Relaxed structures from a DFT study of interstitial H at the 30° Shockley partial in Si (Fd-3m)

They can include metastable forms and reference structures, such as a clean host or a free molecule. Learned potentials proposed many of the starting structures, and made any amorphous part.

The defect in the dipole's cell (HSi576, charge +3), relaxed in r2SCAN:
577
Lattice="20.5541 -18.8822 0.9265 19.5229 18.8822 -0.7957 0 0 15.3992" pbc="T T T"
Si 11.995 9.024 -0.315
Si 27.566 9.828 -0.266
Si 25.381 6.674 -0.178
Si 25.361 9.024 -0.186
Si 14.235 9.802 -0.197
Si 14.267 12.169 -0.171
Si 16.548 3.53 -0.085
Si 23.224 3.532 -0.075
Si 16.498 5.888 -0.15
Si 23.17 5.886 -0.127
Si 18.723 6.665 -0.123
Si 18.706 9.024 -0.137
Si 20.928 9.806 -0.136
Si 20.94 12.164 -0.104
Si 16.506 12.949 -0.111
Si 23.157 12.951 -0.135
Si 23.196 15.309 -0.063
Si 21.015 2.743 -0.049
Si 16.566 15.309 -0.031
Si 18.805 16.107 -0.015
Si 12.375 -0.408 0.141
Si 18.91 -0.397 0.081
Si 14.548 0.39 0.068
Si 21.115 0.387 0.059
Si 12.42 -2.775 0.266
Si 25.747 -2.735 0.26
Si 28.075 -6.667 0.413
Si 10.287 -6.031 0.435
Si 10.281 -3.723 0.436
Si 30.338 -5.925 0.534
Si 8.046 -6.722 0.554
Si 5.877 -2.768 0.668
Si 30.511 -3.587 0.788
Si 5.954 -0.388 0.845
Si 32.71 -2.713 0.897
Si 3.788 0.413 0.943
Si 39.553 -0.408 1.073
Si 37.362 0.398 1.131
Si 4.066 2.767 1.169
Si 6.332 3.531 1.244
Si 32.837 -0.363 1.306
Si 6.378 5.896 1.324
Si 33.119 3.61 1.441
Si 33.135 5.949 1.487
Si 8.627 6.645 1.522
Si 28.701 6.72 1.608
Si 28.687 9.058 1.631
Si 10.884 9.812 1.595
Si 9.184 -0.62 1.714
Si 10.948 2.696 1.681
Si 30.91 2.875 1.652
Si 13.135 5.879 1.683
Si 26.505 5.899 1.734
Si 15.358 9.026 1.742
Si 24.251 9.802 1.747
Si 24.348 2.748 1.848
Si 13.171 3.516 1.763
Si 26.548 3.544 1.783
Si 19.84 5.882 1.81
Si 15.366 6.664 1.761
Si 22.057 6.665 1.798
Si 22.036 9.019 1.786
Si 17.589 9.806 1.785
Si 17.61 12.167 1.818
Si 24.253 12.152 1.774
Si 19.837 12.953 1.829
Si 28.846 -0.373 1.932
Si 24.474 0.394 1.937
Si 17.676 2.745 1.862
Si 19.894 3.526 1.866
Si 19.891 15.311 1.907
Si 22.113 16.109 1.882
Si 15.592 -0.399 2.042
Si 22.269 -0.399 1.974
Si 11.243 0.371 2.038
Si 17.799 0.391 2.003
Si 17.965 -16.115 2.106
Si 20.19 -15.32 2.084
Si 20.173 -3.536 2.112
Si 15.722 -2.753 2.129
Si 22.391 -2.753 2.118
Si 20.242 -12.961 2.16
Si 15.823 -12.157 2.212
Si 22.471 -12.18 2.174
Si 15.822 -9.807 2.236
Si 22.487 -9.819 2.203
Si 18.039 -9.027 2.198
Si 24.719 -9.044 2.249
Si 18.014 -6.672 2.183
Si 24.704 -6.681 2.226
Si 13.569 -5.904 2.245
Si 20.232 -5.892 2.173
Si 13.522 -3.55 2.193
Si 26.892 -3.539 2.221
Si 26.936 -5.899 2.312
Si 9.168 -2.879 2.326
Si 30.901 0.617 2.273
Si 29.201 -9.855 2.408
Si 11.387 -9.063 2.351
Si 11.373 -6.725 2.372
Si 29.103 -2.691 2.382
Si 31.474 -6.694 2.505
Si 6.941 -5.953 2.497
Si 6.96 -3.614 2.545
Si 33.718 -5.921 2.679
Si 7.256 0.37 2.696
Si 33.806 -3.561 2.804
Si 36.053 -2.775 2.843
Si 2.718 -0.404 2.86
Si 0.526 0.401 2.919
Si 36.3 -0.418 3.054
Si 34.137 0.389 3.154
Si 7.477 2.709 3.153
Si 34.204 2.769 3.32
Si 32.029 6.718 3.429
Si 9.747 3.434 3.538
Si 29.794 3.718 3.543
Si 9.752 5.824 3.481
Si 29.788 6.027 3.544
Si 11.999 9.016 3.548
Si 11.989 6.639 3.585
Si 27.581 9.813 3.582
Si 14.314 2.737 3.728
Si 27.655 2.77 3.708
Si 16.492 5.883 3.701
Si 23.18 5.885 3.72
Si 18.718 6.664 3.727
Si 25.392 6.676 3.666
Si 18.705 9.023 3.712
Si 25.367 9.027 3.661
Si 14.235 9.803 3.659
Si 20.928 9.807 3.713
Si 14.264 12.171 3.693
Si 20.945 12.167 3.744
Si 16.502 12.948 3.749
Si 23.166 12.954 3.713
Si 27.697 0.401 3.828
Si 21.023 2.744 3.799
Si 16.54 3.525 3.767
Si 23.232 3.529 3.772
Si 16.571 15.308 3.845
Si 23.217 15.313 3.782
Si 18.802 16.106 3.85
Si 18.952 -0.395 3.917
Si 25.524 -0.399 3.906
Si 14.435 0.387 3.949
Si 21.158 0.389 3.896
Si 21.278 -16.114 4.005
Si 23.518 -15.321 4.025
Si 19.053 -2.75 4.027
Si 12.222 -0.426 4.047
Si 16.887 -15.313 4.053
Si 16.92 -12.956 4.121
Si 23.578 -12.961 4.103
Si 19.139 -12.172 4.093
Si 19.147 -9.814 4.121
Si 21.37 -9.035 4.124
Si 21.349 -6.677 4.107
Si 16.902 -5.892 4.108
Si 23.574 -5.9 4.135
Si 16.844 -3.539 4.053
Si 23.519 -3.543 4.064
Si 12.412 -2.772 4.123
Si 25.739 -2.746 4.105
Si 25.819 -12.188 4.165
Si 12.508 -9.832 4.248
Si 25.844 -9.82 4.188
Si 14.713 -9.028 4.169
Si 14.691 -6.678 4.158
Si 28.085 -9.045 4.305
Si 28.093 -6.666 4.26
Si 10.243 -5.911 4.292
Si 10.221 -3.551 4.299
Si 30.362 -3.465 4.33
Si 8.044 -6.722 4.405
Si 30.332 -5.853 4.367
Si 5.918 -2.787 4.51
Si 6.133 -0.426 4.633
Si 32.643 -2.731 4.685
Si 3.924 0.395 4.747
Si 30.939 0.612 4.727
Si 32.991 -0.401 5.044
Si 39.498 -0.407 4.965
Si 37.305 0.399 5.037
Si 4.085 2.758 5.009
Si 6.347 3.522 5.078
Si 6.386 5.889 5.164
Si 33.135 3.615 5.262
Si 33.141 5.952 5.332
Si 30.933 2.866 5.375
Si 8.631 6.644 5.368
Si 10.876 9.835 5.438
Si 10.92 2.682 5.546
Si 13.127 5.864 5.539
Si 28.697 6.725 5.505
Si 28.686 9.062 5.504
Si 13.157 3.498 5.619
Si 26.541 3.549 5.63
Si 26.499 5.903 5.589
Si 15.36 6.656 5.613
Si 22.058 6.665 5.642
Si 15.358 9.019 5.593
Si 22.035 9.019 5.634
Si 17.59 9.8 5.636
Si 24.25 9.801 5.594
Si 24.249 12.15 5.627
Si 28.986 -0.358 5.684
Si 17.68 2.746 5.708
Si 24.342 2.748 5.705
Si 19.896 3.528 5.711
Si 19.841 5.884 5.656
Si 17.615 12.16 5.668
Si 19.842 12.95 5.677
Si 22.127 16.11 5.726
Si 15.627 -0.399 5.846
Si 17.824 0.393 5.822
Si 24.441 0.393 5.826
Si 19.904 15.309 5.756
Si 20.184 -15.318 5.942
Si 22.244 -0.401 5.851
Si 17.958 -16.114 5.967
Si 20.239 -12.959 6.013
Si 22.468 -12.174 6.027
Si 18.039 -9.026 6.05
Si 18.012 -6.672 6.037
Si 20.23 -5.892 6.025
Si 13.528 -3.554 6.04
Si 20.17 -3.536 5.964
Si 15.726 -2.753 5.969
Si 22.386 -2.754 5.968
Si 11.088 0.352 5.987
Si 15.828 -12.154 6.057
Si 15.823 -9.804 6.086
Si 22.488 -9.813 6.053
Si 24.722 -9.035 6.1
Si 24.714 -6.672 6.074
Si 13.574 -5.907 6.087
Si 26.915 -3.515 6.061
Si 29.149 -2.687 6.15
Si 11.388 -9.065 6.176
Si 11.376 -6.728 6.173
Si 26.948 -5.882 6.151
Si 29.203 -9.856 6.256
Si 31.451 -6.666 6.331
Si 9.142 -2.869 6.304
Si 6.935 -5.955 6.351
Si 6.942 -3.618 6.425
Si 33.694 -5.903 6.531
Si 33.74 -3.536 6.627
Si 7.09 0.4 6.648
Si 36 -2.766 6.69
Si 2.782 -0.403 6.66
Si 0.587 0.401 6.731
Si 36.157 -0.402 6.945
Si 9.14 -0.617 6.958
Si 7.448 2.727 7.023
Si 33.951 0.423 7.056
Si 34.161 2.785 7.175
Si 9.745 5.83 7.334
Si 32.031 6.72 7.276
Si 9.732 3.443 7.395
Si 29.85 3.552 7.376
Si 29.83 5.911 7.386
Si 11.983 6.646 7.433
Si 11.994 9.024 7.387
Si 27.566 9.829 7.432
Si 27.659 2.773 7.548
Si 25.378 6.679 7.514
Si 25.359 9.028 7.51
Si 14.233 9.805 7.503
Si 14.26 12.173 7.528
Si 27.844 0.426 7.616
Si 14.328 2.736 7.576
Si 21.013 2.744 7.649
Si 16.548 3.53 7.615
Si 23.221 3.533 7.62
Si 16.498 5.887 7.551
Si 23.169 5.887 7.57
Si 18.724 6.665 7.577
Si 18.707 9.023 7.564
Si 20.929 9.805 7.565
Si 20.941 12.163 7.597
Si 16.501 12.95 7.589
Si 23.158 12.951 7.565
Si 23.198 15.308 7.639
Si 25.632 -0.393 7.723
Si 16.562 15.31 7.672
Si 18.802 16.107 7.688
Si 21.292 -16.113 7.849
Si 12.375 -0.409 7.84
Si 18.908 -0.397 7.778
Si 14.548 0.389 7.768
Si 21.113 0.388 7.754
Si 16.862 -15.317 7.907
Si 23.53 -15.323 7.865
Si 23.584 -12.962 7.947
Si 19.133 -12.175 7.944
Si 16.833 -3.536 7.903
Si 23.525 -3.536 7.908
Si 19.041 -2.751 7.875
Si 25.75 -2.743 7.942
Si 16.911 -12.958 7.973
Si 25.825 -12.193 8.009
Si 19.147 -9.815 7.971
Si 25.846 -9.824 8.034
Si 14.707 -9.032 8.02
Si 21.371 -9.034 7.974
Si 14.68 -6.681 8.011
Si 21.353 -6.675 7.955
Si 16.892 -5.892 7.96
Si 23.579 -5.895 7.981
Si 12.42 -2.775 7.965
Si 12.493 -9.816 8.098
Si 28.088 -6.663 8.104
Si 10.287 -6.031 8.135
Si 10.281 -3.723 8.135
Si 30.336 -3.449 8.137
Si 28.084 -9.043 8.152
Si 30.323 -5.84 8.211
Si 8.046 -6.722 8.253
Si 5.879 -2.769 8.369
Si 32.602 -2.716 8.544
Si 5.955 -0.388 8.546
Si 3.788 0.414 8.644
Si 39.553 -0.408 8.774
Si 37.36 0.398 8.832
Si 4.066 2.767 8.869
Si 6.333 3.532 8.944
Si 32.825 -0.376 8.989
Si 6.378 5.896 9.023
Si 33.118 3.613 9.138
Si 33.135 5.951 9.185
Si 8.627 6.647 9.221
Si 30.907 2.885 9.346
Si 28.7 6.724 9.306
Si 28.687 9.062 9.33
Si 10.876 9.834 9.283
Si 9.185 -0.621 9.414
Si 10.948 2.696 9.381
Si 13.135 5.879 9.383
Si 26.499 5.913 9.427
Si 15.357 9.028 9.44
Si 24.252 9.801 9.447
Si 24.343 2.752 9.544
Si 13.172 3.516 9.463
Si 26.536 3.564 9.466
Si 19.84 5.882 9.51
Si 15.366 6.665 9.46
Si 22.058 6.664 9.497
Si 22.037 9.019 9.486
Si 17.589 9.807 9.485
Si 17.608 12.167 9.517
Si 24.254 12.151 9.474
Si 19.836 12.952 9.529
Si 28.831 -0.363 9.621
Si 24.465 0.397 9.623
Si 17.676 2.744 9.562
Si 19.894 3.526 9.566
Si 19.89 15.311 9.608
Si 22.113 16.109 9.583
Si 15.592 -0.399 9.741
Si 22.262 -0.397 9.669
Si 11.244 0.371 9.738
Si 17.799 0.391 9.702
Si 17.966 -16.115 9.806
Si 20.19 -15.32 9.784
Si 20.165 -3.536 9.808
Si 15.723 -2.753 9.828
Si 22.379 -2.751 9.804
Si 20.242 -12.961 9.86
Si 15.823 -12.156 9.911
Si 22.471 -12.18 9.873
Si 15.822 -9.806 9.935
Si 22.487 -9.819 9.902
Si 18.038 -9.027 9.898
Si 24.719 -9.042 9.946
Si 18.014 -6.673 9.883
Si 24.705 -6.68 9.922
Si 13.569 -5.903 9.944
Si 20.231 -5.892 9.871
Si 13.523 -3.55 9.893
Si 26.891 -3.531 9.904
Si 30.893 0.625 9.948
Si 26.935 -5.893 9.997
Si 9.169 -2.879 10.027
Si 29.11 -2.694 9.964
Si 29.201 -9.854 10.103
Si 11.388 -9.061 10.05
Si 11.373 -6.724 10.072
Si 31.454 -6.666 10.166
Si 6.942 -5.953 10.197
Si 6.961 -3.615 10.246
Si 33.7 -5.909 10.37
Si 7.257 0.371 10.396
Si 33.746 -3.545 10.454
Si 36.013 -2.774 10.528
Si 2.718 -0.404 10.561
Si 0.525 0.4 10.618
Si 36.288 -0.42 10.749
Si 34.122 0.385 10.842
Si 7.478 2.709 10.853
Si 34.199 2.766 11.016
Si 32.029 6.721 11.128
Si 9.748 3.435 11.238
Si 29.793 3.728 11.237
Si 9.752 5.825 11.179
Si 29.787 6.035 11.243
Si 11.994 9.026 11.235
Si 11.987 6.646 11.281
Si 27.581 9.813 11.283
Si 14.315 2.737 11.428
Si 27.64 2.811 11.391
Si 16.492 5.883 11.401
Si 23.18 5.886 11.42
Si 18.718 6.664 11.427
Si 25.391 6.677 11.368
Si 18.705 9.023 11.411
Si 25.367 9.028 11.363
Si 14.232 9.809 11.354
Si 20.928 9.807 11.413
Si 14.257 12.178 11.379
Si 20.945 12.166 11.443
Si 16.497 12.952 11.444
Si 23.166 12.953 11.413
Si 27.659 0.455 11.477
Si 21.023 2.744 11.499
Si 16.541 3.525 11.467
Si 23.231 3.531 11.471
Si 16.55 15.312 11.528
Si 23.218 15.312 11.482
Si 18.788 16.107 11.543
Si 18.951 -0.395 11.618
Si 25.506 -0.387 11.598
Si 14.436 0.387 11.649
Si 21.156 0.39 11.595
Si 21.277 -16.114 11.705
Si 23.518 -15.321 11.725
Si 19.053 -2.75 11.727
Si 12.223 -0.426 11.747
Si 16.883 -15.314 11.751
Si 16.918 -12.957 11.82
Si 23.577 -12.961 11.802
Si 19.138 -12.173 11.792
Si 19.145 -9.815 11.82
Si 21.369 -9.036 11.823
Si 21.347 -6.678 11.806
Si 16.902 -5.892 11.808
Si 23.573 -5.901 11.831
Si 16.845 -3.538 11.753
Si 23.492 -3.544 11.751
Si 12.413 -2.772 11.823
Si 25.701 -2.739 11.765
Si 25.819 -12.188 11.864
Si 12.508 -9.83 11.948
Si 25.842 -9.821 11.885
Si 14.714 -9.027 11.869
Si 14.691 -6.678 11.858
Si 28.086 -6.668 11.945
Si 30.37 -3.472 11.914
Si 28.083 -9.047 12.001
Si 10.244 -5.911 11.992
Si 10.222 -3.551 11.999
Si 8.044 -6.722 12.106
Si 30.324 -5.856 12.051
Si 5.919 -2.787 12.21
Si 6.133 -0.426 12.333
Si 32.632 -2.724 12.376
Si 3.925 0.395 12.446
Si 30.94 0.631 12.396
Si 32.98 -0.398 12.741
Si 39.493 -0.408 12.663
Si 37.298 0.397 12.732
Si 4.085 2.758 12.708
Si 6.347 3.522 12.777
Si 6.386 5.89 12.863
Si 33.135 3.616 12.958
Si 33.141 5.954 13.031
Si 30.932 2.876 13.07
Si 8.632 6.645 13.067
Si 10.875 9.835 13.133
Si 10.92 2.683 13.246
Si 13.126 5.868 13.235
Si 28.697 6.725 13.207
Si 28.687 9.062 13.205
Si 28.943 -0.255 13.327
Si 13.157 3.501 13.317
Si 26.539 3.552 13.335
Si 26.498 5.905 13.294
Si 15.36 6.657 13.31
Si 22.059 6.664 13.344
Si 15.356 9.021 13.288
Si 22.036 9.019 13.334
Si 17.589 9.802 13.333
Si 24.251 9.799 13.296
Si 24.249 12.149 13.328
Si 17.681 2.746 13.408
Si 24.341 2.752 13.406
Si 19.897 3.527 13.413
Si 19.842 5.883 13.357
Si 17.613 12.162 13.363
Si 19.841 12.951 13.374
Si 19.899 15.31 13.449
Si 22.124 16.11 13.422
Si 28.94 -2.584 13.481
Si 15.628 -0.399 13.546
Si 17.825 0.392 13.524
Si 24.435 0.397 13.526
Si 20.181 -15.319 13.641
Si 22.24 -0.4 13.552
Si 17.954 -16.116 13.665
Si 20.237 -12.96 13.713
Si 22.466 -12.176 13.726
Si 18.039 -9.026 13.75
Si 18.012 -6.672 13.737
Si 20.23 -5.892 13.725
Si 13.53 -3.554 13.741
Si 20.17 -3.536 13.666
Si 26.815 -3.538 13.736
Si 15.728 -2.753 13.67
Si 22.385 -2.753 13.67
Si 11.088 0.352 13.686
Si 15.828 -12.154 13.757
Si 15.823 -9.804 13.786
Si 22.485 -9.815 13.753
Si 24.719 -9.04 13.798
Si 24.707 -6.677 13.773
Si 13.575 -5.907 13.787
Si 26.946 -5.9 13.843
Si 11.388 -9.065 13.876
Si 11.377 -6.728 13.873
Si 29.201 -9.854 13.952
Si 31.46 -6.663 14.013
Si 9.143 -2.869 14.003
Si 6.935 -5.955 14.051
Si 6.942 -3.618 14.124
Si 33.702 -5.907 14.23
Si 33.736 -3.542 14.315
Si 7.09 0.4 14.347
Si 35.997 -2.764 14.385
Si 2.781 -0.403 14.357
Si 0.586 0.4 14.428
Si 36.155 -0.401 14.643
Si 9.14 -0.617 14.657
Si 7.448 2.727 14.723
H 29.844 -2.878 14.846
Si 33.947 0.421 14.755
Si 34.157 2.785 14.874
Si 9.745 5.831 15.033
Si 32.031 6.718 14.977
Si 9.732 3.443 15.094
Si 29.854 3.546 15.08
Si 29.831 5.908 15.088
Si 11.984 6.646 15.131
Si 27.839 0.417 15.328
Si 14.328 2.737 15.274
Si 27.663 2.768 15.253
Si 25.625 -0.389 15.424
Si 21.291 -16.114 15.548
Si 16.861 -15.318 15.606
Si 23.529 -15.323 15.564
Si 23.583 -12.963 15.646
Si 19.132 -12.175 15.644
Si 16.836 -3.536 15.605
Si 23.524 -3.538 15.613
Si 19.045 -2.751 15.579
Si 16.91 -12.959 15.672
Si 25.825 -12.195 15.709
Si 19.146 -9.816 15.671
Si 25.843 -9.826 15.734
Si 14.707 -9.033 15.72
Si 21.371 -9.035 15.674
Si 14.68 -6.682 15.711
Si 21.353 -6.675 15.655
Si 16.892 -5.892 15.66
Si 23.58 -5.896 15.683
Si 12.493 -9.818 15.798
Si 28.083 -9.049 15.851
